Relaxed structures from a DFT study of interstitial H in amorphous In-Ga-Zn oxide (In:Ga:Zn = 3:1:1)

They can include metastable forms and reference structures, such as a clean host or a free molecule. Learned potentials proposed many of the starting structures, and made any amorphous part.

A periodic cell (Ga14HIn42O98Zn14, charge +1), relaxed in HSE06:
169
Lattice="12.9995 0 0 0 12.9995 0 0 0 12.9995" pbc="T T T"
O 2.435 2.451 0.121
O 4.978 5.566 0.146
O 12.541 2.343 0.204
In 0.813 4.043 0.361
In 1.67 11.331 0.431
In 9.006 4.647 0.642
O 8.941 12.455 0.635
O 9.777 2.668 0.676
O 8.652 9.492 0.734
O 8.117 6.76 0.795
In 12.712 8.886 0.838
Zn 3.813 1.201 0.877
In 5.559 3.855 1.082
O 3.548 10.411 1.098
O 11.348 10.79 1.11
Ga 5.211 11.263 1.099
Zn 6.931 8.537 1.195
O 2.401 4.859 1.371
O 0.228 6.933 1.414
O 10.909 7.926 1.585
O 0.972 0.021 1.757
Zn 4.87 6.702 1.76
O 4.868 12.892 1.792
In 11.407 2.426 1.914
O 7.404 4.101 1.928
O 3.081 7.743 1.864
O 0.857 10.202 2.038
O 12.475 4.419 2.073
Ga 1.804 6.407 2.123
O 6.431 10.352 2.109
Ga 9.063 0.033 2.328
O 4.46 2.511 2.28
Ga 11.596 6.218 2.274
O 9.928 5.341 2.408
In 9.985 9.708 2.418
O 10.842 0.482 2.58
In 12.325 11.908 2.63
O 6.35 7.507 2.819
O 7.707 1.094 2.975
O 4.756 5.157 3.002
In 8.275 6.554 2.957
In 2.724 9.643 3.015
In 3.079 3.911 3.203
In 5.519 0.998 3.472
O 9.036 11.432 3.454
In 7.949 3.129 3.581
In 1.78 0.502 3.683
O 1.538 2.619 3.817
O 1.577 5.614 3.796
O 9.085 8.354 3.755
O 11.262 2.884 3.92
In 7.089 10.979 3.916
O 11.601 10.284 3.977
O 11.794 6.704 4.056
O 2.357 11.456 4.093
In 0.014 4.025 4.156
Zn 5.749 8.235 4.443
O 7.621 5.22 4.525
O 1.51 8.74 4.521
O 4.273 9.504 4.542
O 3.654 0.852 4.627
O 0.045 12.685 4.579
O 6.135 2.767 4.677
O 5.788 12.277 4.682
In 5.519 5.065 4.935
In 0.554 6.932 5.099
Zn 10.361 11.331 5.098
In 10.679 8.13 5.165
Ga 10.511 1.919 5.265
In 0.621 10.507 5.325
O 8.823 2.619 5.371
O 3.609 4.14 5.431
In 3.9 11.734 5.489
O 6.918 9.599 5.552
O 10.216 0.141 5.848
O 5.133 6.999 5.833
O 0.037 4.85 6.09
Zn 8.769 4.992 6.096
In 3.259 8.453 6.08
H 6.309 10.059 6.145
In 3.287 2.201 6.197
Ga 6.948 2.334 6.294
O 9.397 6.934 6.334
O 9.853 9.828 6.266
O 11.877 2.206 6.48
O 12.378 8.123 6.486
In 12.783 0.314 6.649
O 2.01 6.916 6.575
O 2.417 10.335 6.624
O 1.886 0.697 6.733
Zn 8.295 8.694 6.702
O 12.365 11.259 6.837
O 7.344 0.694 7.037
O 5.143 2.142 7.239
O 7.325 3.93 7.202
Ga 11.927 3.932 7.247
In 2.736 5.095 7.206
Ga 9.089 0.244 7.315
O 10.141 4.362 7.349
O 4.583 11.808 7.476
O 2.336 3.177 7.98
O 4.642 5.304 8.011
In 5.613 7.092 8.083
O 7.521 7.669 8.127
In 10.904 10.429 8.09
In 0.177 7.255 8.192
O 3.952 8.443 8.212
In 5.587 0.414 8.348
Zn 5.612 3.758 8.413
In 9.652 6.814 8.391
O 9.326 11.802 8.418
In 3.209 10.533 8.542
O 9.569 1.472 8.642
O 12.765 0.639 8.782
In 1.944 1.133 8.776
In 8.761 3.398 8.787
O 1.667 5.925 8.915
O 9.784 8.886 8.941
O 12.424 3.701 9.006
O 11.549 6.503 9.216
O 1.125 8.735 9.316
O 1.983 12.035 9.398
Zn 11.464 1.88 9.457
O 8.95 5.298 9.6
Zn 2.673 7.565 9.563
O 6.79 2.899 9.654
O 3.986 1 9.771
In 1.354 4.125 9.909
Zn 0.134 12.088 9.938
O 6.706 12.559 9.853
O 6.703 9.617 10.031
O 11.85 10.704 9.989
Ga 8.521 9.375 10.13
In 8.807 12.851 10.191
O 5.86 6.447 10.439
O 4.169 10.721 10.465
O 1.533 2.066 10.62
In 11.321 4.943 10.645
O 10.396 3.033 10.69
O 3.44 4.375 10.704
Ga 5.933 11.132 10.674
Zn 0.013 9.205 10.785
Zn 3.302 12.405 10.808
In 7.792 5.89 11.159
O 10.645 0.271 11.287
In 3.587 2.434 11.3
O 3.315 7.273 11.319
O 8.32 7.914 11.264
Zn 6.103 8.239 11.256
O 8.978 10.882 11.258
Ga 6.9 2.569 11.447
Ga 4.368 5.772 11.439
O 0.233 4.817 11.547
O 8.208 1.334 11.562
In 11.115 11.293 12.029
O 0.175 12.142 12.032
Ga 9.933 1.834 12.055
O 11.518 8.982 12.064
O 7.485 4.165 12.196
O 10.099 5.757 12.164
O 1.37 9.415 12.415
O 5.346 2.379 12.455
O 6.271 11.289 12.519
In 0.945 1.037 12.552
O 2.853 12.873 12.573
In 9.791 7.787 12.792
In 3.303 8.637 12.852
O 5.387 8.462 12.981
Ga 8.071 11.066 12.963

A periodic cell (Ga14HIn42O98Zn14, charge -1), relaxed in r2SCAN:
169
Lattice="12.9995 0 0 0 12.9995 0 0 0 12.9995" pbc="T T T"
O 2.438 2.469 0.119
O 8.084 6.636 0.134
Ga 7.895 11.007 0.241
O 12.571 2.361 0.272
O 4.974 5.571 0.299
In 0.838 4.078 0.398
In 1.705 11.363 0.393
In 9.072 4.679 0.502
O 8.603 9.323 0.624
O 9.003 12.369 0.614
O 9.714 2.644 0.716
Zn 6.917 8.158 0.652
In 5.789 3.805 0.907
In 12.749 8.922 0.868
Zn 3.726 1.286 0.952
O 3.598 10.443 1.097
Ga 5.192 11.402 1.068
O 11.356 10.771 1.182
O 2.444 4.912 1.389
O 0.266 6.993 1.484
O 10.922 7.95 1.536
O 1.022 0.015 1.729
In 11.39 2.504 1.938
O 3.143 7.766 1.916
O 6.703 10.783 1.914
O 4.657 12.931 1.88
O 7.467 4.34 1.989
Zn 4.836 6.623 1.952
O 0.902 10.249 2.026
O 12.461 4.485 2.08
O 4.606 2.623 2.219
Ga 11.565 6.249 2.231
Ga 1.837 6.448 2.171
Ga 9.066 0.083 2.272
In 9.909 9.669 2.345
O 9.855 5.433 2.357
O 10.832 0.55 2.557
O 6.45 7.59 2.56
In 12.346 11.961 2.673
O 7.694 1.188 2.85
In 8.205 6.499 3.01
In 2.731 9.746 2.987
In 3.162 3.929 3.194
O 4.738 5.28 3.295
O 9.131 11.476 3.41
In 5.537 1.048 3.459
O 1.538 2.655 3.624
In 7.961 3.215 3.603
In 1.775 0.53 3.702
O 9.166 8.269 3.693
O 1.604 5.615 3.824
O 11.214 3.024 3.933
In 7.144 11.016 3.949
O 11.789 10.354 4.047
In 0.057 4.036 4.149
O 11.757 6.695 4.076
Zn 5.98 8.35 4.331
O 4.369 9.618 4.342
O 2.207 11.443 4.277
O 1.608 8.619 4.42
O 12.905 0.064 4.488
O 3.659 0.867 4.587
O 6.151 2.782 4.704
O 7.582 5.28 4.655
O 5.825 12.36 4.683
Zn 10.416 11.41 5.006
In 0.545 6.9 5.106
Ga 10.574 1.928 5.23
In 5.461 5.038 5.228
In 10.622 8.12 5.22
O 8.829 2.473 5.321
O 7.112 9.532 5.292
O 3.486 4.039 5.429
In 0.603 10.257 5.434
In 3.973 11.65 5.478
O 5.148 7.174 5.712
In 3.367 8.338 5.775
O 10.36 0.164 5.907
O 0.104 4.896 6.117
In 3.348 2.125 6.244
O 9.948 9.942 6.17
Ga 7.033 2.261 6.271
Zn 8.655 5.273 6.282
O 12.478 8.265 6.441
O 11.898 2.311 6.477
O 9.281 7.153 6.544
In 12.771 0.341 6.596
O 2.06 6.951 6.599
O 2.536 10.04 6.645
O 1.892 0.675 6.716
Zn 8.255 8.985 6.763
O 12.535 11.268 6.902
O 7.423 0.638 7.053
O 5.21 2.099 7.243
O 7.391 3.865 7.151
In 2.698 5.052 7.171
Ga 11.907 4.022 7.252
Ga 9.204 0.36 7.368
O 10.149 4.578 7.371
O 4.831 5.259 7.506
O 4.454 11.796 7.511
H 6.784 8.66 7.587
In 5.835 7.122 7.95
O 2.407 3.138 8.049
In 10.922 10.454 8.025
In 0.283 7.332 8.185
In 5.62 0.324 8.306
Zn 5.689 3.799 8.357
O 9.472 11.926 8.457
O 9.665 1.645 8.637
O 9.416 9.055 8.602
In 3.167 10.316 8.602
O 7.575 6.245 8.699
In 9.646 6.835 8.677
O 12.776 0.615 8.755
In 1.975 1.007 8.773
In 8.788 3.544 8.781
O 4.207 8.298 8.832
O 1.721 5.887 8.911
O 12.459 3.777 8.986
O 11.657 6.676 9.285
O 1.314 8.774 9.337
O 1.964 11.912 9.422
Zn 11.564 1.917 9.456
O 6.82 2.952 9.616
O 4.011 0.898 9.744
Zn 2.699 7.393 9.731
O 6.759 12.505 9.822
In 1.423 4.044 9.889
O 11.848 10.613 9.929
Zn 0.084 12.058 9.927
O 9.386 5.064 10.077
O 6.775 9.538 10.128
Ga 8.587 9.399 10.204
In 8.841 12.787 10.267
O 5.61 6.383 10.534
O 4.232 10.632 10.481
O 1.543 1.974 10.61
O 3.506 4.277 10.706
Zn 5.334 8.338 10.653
Ga 6.002 11.092 10.7
In 11.445 4.933 10.753
O 8.969 7.704 10.802
Zn 0.117 9.254 10.773
Zn 3.328 12.3 10.787
O 10.829 2.896 10.923
In 7.617 5.972 10.953
O 10.676 0.177 11.344
In 3.615 2.311 11.29
O 8.974 10.851 11.325
Ga 6.95 2.547 11.381
O 8.308 1.378 11.515
O 0.416 4.819 11.536
Ga 4.26 5.687 11.621
O 3.039 7.063 11.577
O 0.162 12.115 12.015
Ga 10.047 1.775 12.114
O 11.621 9.031 12.055
In 11.058 11.237 12.097
O 7.408 4.154 12.192
O 5.407 2.275 12.401
O 1.421 9.445 12.405
In 0.918 1.039 12.532
O 6.231 11.49 12.491
O 2.882 12.909 12.511
O 10.726 5.689 12.603
In 9.97 7.681 12.642
O 5.371 8.606 12.609
In 3.32 8.616 12.913

A periodic cell (Ga14HIn42O98Zn14, charge -1), relaxed in HSE06:
169
Lattice="12.9995 0 0 0 12.9995 0 0 0 12.9995" pbc="T T T"
O 2.463 2.463 0.084
O 8.083 6.636 0.097
O 12.629 2.338 0.323
O 4.952 5.541 0.313
Ga 7.876 10.995 0.27
In 0.83 4.071 0.391
In 1.695 11.36 0.408
In 9.068 4.691 0.513
O 8.596 9.319 0.637
O 8.967 12.364 0.624
O 9.741 2.665 0.69
Zn 6.917 8.138 0.659
Zn 3.758 1.294 0.921
In 5.806 3.794 0.888
In 12.744 8.922 0.869
O 3.585 10.438 1.126
Ga 5.18 11.39 1.075
O 11.352 10.777 1.191
O 2.413 4.893 1.401
O 0.259 7.002 1.488
O 10.921 7.954 1.519
O 1.031 12.988 1.76
In 11.386 2.492 1.929
O 3.128 7.751 1.925
O 6.687 10.771 1.924
O 4.679 12.94 1.858
O 7.47 4.311 1.985
Zn 4.834 6.608 1.958
O 0.899 10.232 2.022
O 12.443 4.493 2.074
O 4.624 2.63 2.21
Ga 11.562 6.263 2.244
Ga 1.821 6.436 2.172
Ga 9.065 0.071 2.276
In 9.912 9.664 2.333
O 9.838 5.47 2.353
O 10.829 0.542 2.537
O 6.459 7.568 2.573
In 12.344 11.97 2.68
O 7.691 1.171 2.856
In 2.702 9.737 3.003
In 8.216 6.519 3.057
In 3.173 3.921 3.187
O 4.71 5.288 3.319
O 9.132 11.462 3.406
In 5.527 1.038 3.451
O 1.566 2.655 3.632
In 7.922 3.194 3.597
In 1.773 0.527 3.715
O 9.201 8.275 3.698
O 1.587 5.613 3.82
O 11.254 2.985 3.921
In 7.154 11.023 3.942
In 0.072 4.021 4.121
O 11.759 6.736 4.072
O 11.82 10.391 4.061
Zn 5.951 8.361 4.336
O 2.2 11.436 4.303
O 1.593 8.621 4.447
O 4.336 9.61 4.35
O 12.91 0.088 4.497
O 3.655 0.857 4.589
O 6.144 2.753 4.702
O 7.555 5.288 4.658
O 5.814 12.342 4.654
Zn 10.424 11.409 5.013
In 0.538 6.882 5.113
Ga 10.569 1.927 5.226
In 5.445 5.069 5.232
In 10.631 8.12 5.242
O 8.829 2.489 5.295
O 7.124 9.532 5.261
O 3.501 4.04 5.444
In 0.602 10.261 5.45
In 3.98 11.636 5.46
O 5.125 7.189 5.721
In 3.341 8.33 5.784
O 10.329 0.17 5.9
O 0.055 4.882 6.068
In 3.36 2.13 6.237
O 9.969 9.939 6.181
Ga 7.035 2.257 6.262
Zn 8.65 5.274 6.274
O 11.874 2.293 6.49
O 9.283 7.156 6.546
O 12.481 8.231 6.455
In 12.785 0.349 6.596
O 2.062 6.916 6.584
O 1.893 0.716 6.725
Zn 8.257 8.989 6.748
O 2.541 10.025 6.668
O 12.525 11.279 6.899
O 7.426 0.648 7.061
O 7.388 3.858 7.138
O 5.209 2.085 7.246
Ga 11.893 4.018 7.229
In 2.735 5.056 7.193
Ga 9.208 0.377 7.38
O 10.139 4.572 7.353
O 4.852 5.28 7.504
O 4.467 11.802 7.482
H 6.752 8.684 7.576
In 5.839 7.145 7.961
In 10.914 10.476 8.039
O 2.424 3.155 8.056
In 0.267 7.314 8.198
In 5.623 0.315 8.303
Zn 5.692 3.792 8.335
O 9.485 11.954 8.475
O 9.674 1.678 8.619
O 9.418 9.069 8.605
In 3.209 10.341 8.591
O 12.792 0.618 8.748
O 7.576 6.272 8.702
In 9.638 6.847 8.677
In 1.98 1.016 8.772
In 8.781 3.552 8.755
O 4.213 8.302 8.848
O 1.718 5.888 8.905
O 12.461 3.789 8.96
O 11.637 6.656 9.274
O 1.278 8.743 9.343
Zn 11.57 1.937 9.415
O 1.979 11.918 9.405
O 6.833 2.991 9.617
O 4.015 0.911 9.742
Zn 2.686 7.406 9.733
O 6.762 12.494 9.815
In 1.412 4.051 9.88
O 11.855 10.622 9.928
Zn 0.096 12.062 9.922
O 9.379 5.046 10.06
Ga 8.59 9.39 10.208
O 6.779 9.525 10.155
In 8.837 12.759 10.294
O 4.246 10.663 10.455
O 1.553 1.981 10.598
O 5.635 6.378 10.563
O 3.496 4.299 10.707
In 11.432 4.925 10.745
Zn 5.332 8.328 10.686
Ga 6.014 11.086 10.703
O 8.99 7.699 10.794
Zn 0.112 9.256 10.783
Zn 3.326 12.315 10.784
O 10.887 2.883 10.933
In 7.636 5.966 10.949
In 3.622 2.341 11.262
O 8.983 10.837 11.326
O 10.653 0.159 11.369
Ga 6.962 2.562 11.368
O 8.317 1.391 11.483
O 0.402 4.798 11.53
Ga 4.269 5.694 11.627
O 3.073 7.088 11.574
O 0.166 12.125 12.022
Ga 10.048 1.782 12.092
O 11.617 9.043 12.068
In 11.065 11.235 12.102
O 7.418 4.153 12.199
O 5.411 2.29 12.373
O 1.423 9.447 12.422
In 0.946 1.037 12.519
O 6.224 11.465 12.499
O 2.868 12.883 12.519
O 10.699 5.687 12.576
In 9.971 7.674 12.637
O 5.349 8.6 12.642
In 3.306 8.612 12.944

A periodic cell (Ga14HIn42O98Zn14, charge -1), relaxed in r2SCAN:
169
Lattice="12.9995 0 0 0 12.9995 0 0 0 12.9995" pbc="T T T"
O 12.538 2.366 0.141
O 2.428 2.454 0.148
In 3.517 8.584 0.078
O 5.094 5.627 0.168
Ga 8.008 11.022 0.179
In 0.873 4.071 0.356
In 1.754 11.307 0.397
O 8.091 6.63 0.465
In 9.105 4.616 0.55
O 9.145 12.341 0.624
O 9.795 2.625 0.726
In 12.803 8.874 0.71
O 8.684 9.357 0.681
Zn 6.959 8.314 0.758
Zn 3.756 1.23 0.956
In 5.676 3.864 1.075
Ga 5.287 11.377 1.108
O 3.678 10.432 1.169
O 11.445 10.732 1.157
O 2.516 4.87 1.346
O 0.335 6.934 1.366
O 11.012 7.916 1.534
O 1.052 12.981 1.766
In 11.492 2.409 1.913
Zn 4.899 6.585 1.915
O 6.764 10.677 1.935
O 4.769 12.912 1.882
O 7.512 4.215 1.964
O 12.517 4.425 2.043
O 3.229 7.722 2.027
O 0.935 10.169 1.999
Ga 1.894 6.411 2.105
Ga 11.654 6.221 2.206
Ga 9.154 0.023 2.303
O 4.541 2.521 2.269
O 9.953 5.394 2.348
In 10.023 9.649 2.37
O 6.463 7.584 2.547
O 10.924 0.478 2.561
In 12.422 11.864 2.703
O 7.8 1.129 2.901
In 8.267 6.49 2.926
O 4.89 5.052 3.046
In 2.745 9.745 3.045
In 3.128 3.883 3.204
O 9.178 11.421 3.439
In 5.598 1.03 3.475
In 8.089 3.161 3.586
O 1.503 2.625 3.683
O 9.229 8.244 3.7
In 1.774 0.512 3.752
O 1.654 5.563 3.76
O 11.214 2.955 3.899
O 11.915 6.634 4.022
In 7.193 10.946 3.973
O 11.775 10.232 4.074
In 0.02 4.042 4.152
Zn 5.926 8.356 4.231
O 2.206 11.435 4.317
O 4.389 9.678 4.391
O 1.707 8.623 4.499
O 12.901 12.993 4.524
O 3.695 0.839 4.614
O 7.718 5.213 4.58
O 6.241 2.783 4.685
O 5.901 12.333 4.662
In 5.556 4.954 5.061
In 0.688 6.861 5.087
In 10.8 8.095 5.142
Zn 10.432 11.31 5.059
Ga 10.607 1.853 5.22
O 7.042 9.454 5.332
O 8.91 2.549 5.388
O 3.554 4.053 5.391
O 5.162 7.009 5.404
In 4.027 11.696 5.446
In 0.659 10.188 5.548
O 10.307 0.099 5.891
In 3.482 8.382 5.911
O 0.06 4.876 6.115
In 3.36 2.145 6.245
Zn 8.863 5.039 6.161
O 9.927 9.806 6.232
Ga 7.07 2.345 6.303
O 9.573 6.928 6.381
O 12.589 8.213 6.409
O 11.921 2.243 6.47
Zn 8.29 8.643 6.486
In 12.813 0.306 6.631
O 2.141 6.913 6.596
O 1.911 0.676 6.739
O 2.534 10.085 6.75
O 12.487 11.245 6.902
O 7.381 0.682 7.009
O 5.236 2.205 7.229
O 7.492 3.904 7.247
In 2.866 5.072 7.247
Ga 9.12 0.278 7.319
Ga 11.949 3.936 7.275
O 10.193 4.444 7.496
O 4.967 5.275 7.474
O 4.516 11.958 7.469
In 5.621 7.335 7.657
O 2.424 3.139 8.021
O 7.614 7.635 8.014
In 10.854 10.534 8.015
In 0.342 7.153 8.134
In 5.645 0.484 8.363
Zn 5.76 3.847 8.402
O 9.25 11.806 8.394
In 9.573 6.818 8.512
In 3.316 10.6 8.592
O 9.625 1.479 8.666
O 12.785 0.579 8.793
In 1.945 1.082 8.796
In 8.835 3.439 8.937
O 1.752 5.852 8.902
O 12.457 3.687 9.032
H 3.426 7.899 8.96
O 9.966 8.916 9.071
O 11.575 6.637 9.312
Zn 11.513 1.834 9.497
O 0.586 8.695 9.471
O 2.001 11.997 9.479
O 3.543 8.637 9.58
O 6.788 2.854 9.654
O 4.009 1.02 9.76
O 8.867 5.337 9.825
In 1.42 4.081 9.892
O 6.763 9.699 9.938
O 6.795 12.684 9.862
O 11.617 10.853 9.986
Zn 0.157 11.913 9.953
Zn 11.787 8.777 10.179
Ga 8.55 9.403 10.188
In 8.884 12.849 10.222
O 5.611 6.468 10.438
O 4.352 10.895 10.456
O 1.55 2.024 10.647
Zn 5.409 8.434 10.57
O 10.422 3.06 10.699
O 3.508 4.333 10.672
In 11.406 4.961 10.674
Ga 6.111 11.232 10.709
Zn 1.817 8.167 10.765
Zn 3.382 12.46 10.841
O 8.588 7.814 11.078
O 10.732 0.334 11.294
In 3.619 2.406 11.331
In 7.474 6.045 11.294
O 8.93 10.907 11.323
Ga 6.923 2.544 11.452
O 0.346 4.832 11.526
Ga 4.218 5.784 11.534
O 8.267 1.347 11.605
O 2.91 7.022 11.841
O 11.444 9.007 12.045
Ga 9.996 1.857 12.081
In 11.067 11.339 12.113
O 0.193 12.085 12.061
O 7.484 4.146 12.203
O 10.55 5.695 12.423
O 1.604 9.352 12.441
O 5.381 2.349 12.483
O 5.5 8.643 12.542
O 6.319 11.507 12.528
In 0.936 1.009 12.553
O 2.893 12.898 12.591
In 9.875 7.694 12.733

A periodic cell (Ga14HIn42O98Zn14, charge -1), relaxed in HSE06:
169
Lattice="12.9995 0 0 0 12.9995 0 0 0 12.9995" pbc="T T T"
O 2.456 2.446 0.106
In 3.496 8.586 0.124
O 12.599 2.34 0.193
O 5.071 5.604 0.196
Ga 8.007 11.024 0.188
In 0.871 4.055 0.355
In 1.739 11.307 0.429
In 9.102 4.634 0.555
O 8.116 6.649 0.551
O 9.131 12.345 0.63
O 9.839 2.659 0.683
In 12.802 8.871 0.72
O 8.693 9.372 0.701
Zn 6.96 8.321 0.785
Zn 3.753 1.222 0.943
In 5.643 3.851 1.093
Ga 5.279 11.359 1.102
O 3.662 10.431 1.214
O 11.452 10.745 1.161
O 2.488 4.843 1.363
O 0.332 6.935 1.37
O 11.021 7.919 1.539
O 4.802 12.921 1.843
O 1.069 12.952 1.807
In 11.483 2.402 1.906
O 7.505 4.131 1.912
Zn 4.903 6.58 1.932
O 6.752 10.666 1.931
O 12.516 4.426 2.046
O 3.213 7.703 2.046
O 0.932 10.149 2.009
Ga 1.881 6.392 2.109
Ga 11.658 6.224 2.225
Ga 9.153 0.014 2.309
O 4.522 2.507 2.273
O 9.956 5.394 2.35
In 10.044 9.655 2.375
O 10.92 0.475 2.552
O 6.454 7.582 2.573
In 12.418 11.871 2.716
O 7.793 1.109 2.902
In 8.287 6.522 2.911
O 4.883 5.028 3.041
In 2.717 9.73 3.081
In 3.128 3.875 3.216
O 9.177 11.412 3.437
In 5.589 1.015 3.458
In 8.054 3.144 3.565
O 1.531 2.611 3.706
O 9.258 8.249 3.696
In 1.773 0.497 3.779
O 1.644 5.552 3.762
O 11.261 2.915 3.894
In 7.201 10.948 3.947
O 11.921 6.674 4.023
In 0.041 4.013 4.131
O 11.773 10.249 4.069
Zn 5.9 8.354 4.254
O 4.351 9.659 4.432
O 2.203 11.422 4.356
O 12.903 0 4.534
O 7.712 5.204 4.529
O 1.687 8.619 4.534
O 3.694 0.823 4.62
O 5.891 12.313 4.623
O 6.232 2.764 4.673
In 5.562 4.956 5.038
In 0.683 6.841 5.094
Zn 10.435 11.301 5.072
Ga 10.604 1.843 5.212
In 10.799 8.089 5.155
O 8.909 2.546 5.341
O 7.054 9.467 5.296
O 3.578 4.048 5.397
O 5.16 6.983 5.403
In 4.042 11.684 5.426
In 0.657 10.167 5.589
O 10.277 0.097 5.879
In 3.469 8.372 5.966
O 0.026 4.85 6.067
Zn 8.861 5.028 6.119
In 3.369 2.148 6.238
Ga 7.073 2.326 6.279
O 9.943 9.794 6.254
O 9.562 6.92 6.364
O 12.583 8.184 6.425
O 11.894 2.211 6.487
Zn 8.279 8.671 6.485
In 12.824 0.303 6.632
O 2.133 6.878 6.586
O 1.905 0.711 6.743
O 2.49 10.049 6.803
O 12.459 11.248 6.892
O 7.381 0.672 6.995
O 5.24 2.177 7.222
O 7.492 3.886 7.205
Ga 11.943 3.924 7.248
Ga 9.119 0.28 7.32
In 2.895 5.075 7.265
O 4.509 11.949 7.44
O 10.188 4.419 7.453
O 4.972 5.287 7.494
In 5.614 7.35 7.638
O 2.45 3.145 8.019
O 7.603 7.649 7.998
In 10.846 10.537 8.036
In 0.337 7.144 8.147
In 5.64 0.457 8.341
Zn 5.772 3.831 8.365
O 9.267 11.822 8.405
In 9.577 6.837 8.471
In 3.317 10.621 8.594
O 9.611 1.489 8.657
O 12.794 0.585 8.786
In 1.951 1.096 8.79
In 8.838 3.454 8.896
O 1.729 5.829 8.882
O 12.461 3.69 9.004
H 3.478 7.963 8.967
O 9.96 8.914 9.095
O 11.561 6.61 9.279
Zn 11.51 1.858 9.444
O 0.57 8.656 9.496
O 2.003 12.017 9.471
O 6.822 2.907 9.648
O 3.547 8.68 9.611
O 4.019 1.038 9.755
O 8.861 5.361 9.752
O 6.808 12.684 9.834
In 1.409 4.082 9.889
O 6.769 9.698 9.967
O 11.627 10.853 9.99
Zn 0.154 11.941 9.963
Zn 11.785 8.79 10.203
Ga 8.552 9.4 10.218
In 8.884 12.857 10.226
O 4.374 10.953 10.42
O 5.622 6.488 10.486
O 1.564 2.029 10.631
Zn 5.41 8.449 10.627
O 10.43 3.072 10.67
O 3.486 4.361 10.69
In 11.401 4.968 10.661
Ga 6.127 11.247 10.704
Zn 1.838 8.193 10.778
Zn 3.377 12.485 10.838
O 8.562 7.829 11.136
In 7.509 6.044 11.233
O 10.712 0.33 11.301
In 3.639 2.437 11.305
O 8.937 10.915 11.328
Ga 6.946 2.595 11.44
O 0.324 4.793 11.527
O 8.262 1.367 11.587
Ga 4.223 5.795 11.557
O 2.928 7.044 11.859
Ga 9.987 1.876 12.046
O 11.438 9.01 12.068
In 11.068 11.349 12.122
O 0.191 12.1 12.075
O 7.543 4.193 12.157
O 10.501 5.71 12.374
In 0.965 1.009 12.527
O 5.399 2.407 12.453
O 1.605 9.363 12.465
O 6.321 11.491 12.525
O 5.472 8.658 12.597
O 2.875 12.87 12.598
In 9.87 7.699 12.763
